Relaxed structures: AlOCl on PtSSe

In the stack, the two sheets are strained by up to about 3% to share a cell.

The stack (Al24Cl24O24Pt12S12Se12), relaxed in r2SCAN+rVV10:
108
Lattice="9.4742 0 0 2.9293 14.3032 0 0 0 25.0353" pbc="T T F"
S 7.435 0.396 7.002
S 1.366 1.587 7.002
S 4.767 2.78 7.003
S 8.168 3.972 7.003
S 2.098 5.163 7.003
S 5.498 6.356 7.003
S 8.9 7.546 7.003
S 2.829 8.737 7.002
S 6.229 9.93 7.002
S 9.632 11.121 7.001
S 3.561 12.313 7.001
S 6.961 13.507 7.002
Pt -0.001 0 8.22
Pt 3.402 1.193 8.224
Pt 6.803 2.383 8.224
Pt 0.733 3.576 8.224
Pt 4.134 4.769 8.227
Pt 7.535 5.959 8.226
Pt 1.464 7.151 8.225
Pt 4.865 8.344 8.226
Pt 8.265 9.534 8.223
Pt 11.669 10.727 8.222
Pt 5.597 11.92 8.224
Pt 8.998 13.11 8.221
Se 5.445 0.794 9.574
Se 8.849 1.99 9.567
Se 2.775 3.185 9.577
Se 6.176 4.371 9.579
Se 9.577 5.566 9.574
Se 3.504 6.76 9.579
Se 6.905 7.947 9.579
Se 10.303 9.141 9.57
Se 4.235 10.336 9.576
Se 7.638 11.521 9.574
Se 11.039 12.717 9.563
Se 4.97 13.913 9.573
Cl 1.856 1.955 13.041
Cl 5.016 1.963 13.044
Cl 1.803 5.533 13.039
Cl 4.96 5.535 13.042
Cl 8.115 5.536 13.041
Cl 4.908 9.106 13.043
Cl 8.066 9.112 13.04
Cl 11.228 9.11 13.047
Cl 4.846 12.681 13.044
Cl 8.007 12.69 13.044
Cl 8.171 1.958 13.051
Cl 11.165 12.685 13.056
Al 3.439 1.958 14.711
Al 6.597 1.958 14.713
Al 9.755 1.957 14.713
Al 3.382 5.534 14.709
Al 6.54 5.533 14.711
Al 9.698 5.533 14.709
Al 3.326 9.109 14.712
Al 6.483 9.109 14.71
Al 9.641 9.11 14.711
Al 3.269 12.685 14.715
Al 6.426 12.685 14.711
Al 9.583 12.686 14.714
O 0.31 0.17 15.155
O 3.468 0.17 15.154
O 6.626 0.17 15.155
O 3.41 3.746 15.154
O 6.569 3.746 15.155
O 9.727 3.746 15.153
O 3.354 7.321 15.155
O 6.512 7.321 15.154
O 9.67 7.322 15.153
O 3.297 10.897 15.155
O 6.455 10.897 15.154
O 9.612 10.898 15.155
O 1.86 1.958 15.925
O 5.019 1.958 15.925
O 8.177 1.958 15.928
O 1.803 5.534 15.924
O 4.962 5.533 15.924
O 8.12 5.534 15.924
O 4.904 9.109 15.925
O 8.061 9.109 15.924
O 11.22 9.109 15.926
O 4.847 12.686 15.925
O 8.004 12.685 15.925
O 11.164 12.685 15.929
Al 1.889 0.17 16.373
Al 5.047 0.17 16.372
Al 8.205 0.169 16.373
Al 1.831 3.746 16.372
Al 4.99 3.745 16.372
Al 8.148 3.746 16.372
Al 1.775 7.321 16.371
Al 4.933 7.321 16.372
Al 8.091 7.322 16.372
Al 4.875 10.897 16.372
Al 8.033 10.897 16.372
Al 11.192 10.897 16.372
Cl 0.31 0.171 18.036
Cl 3.468 0.17 18.035
Cl 6.625 0.169 18.036
Cl 3.411 3.745 18.035
Cl 6.569 3.746 18.035
Cl 9.727 3.746 18.035
Cl 3.353 7.321 18.036
Cl 6.512 7.322 18.036
Cl 9.67 7.321 18.035
Cl 3.296 10.898 18.035
Cl 6.455 10.897 18.035
Cl 9.612 10.897 18.035
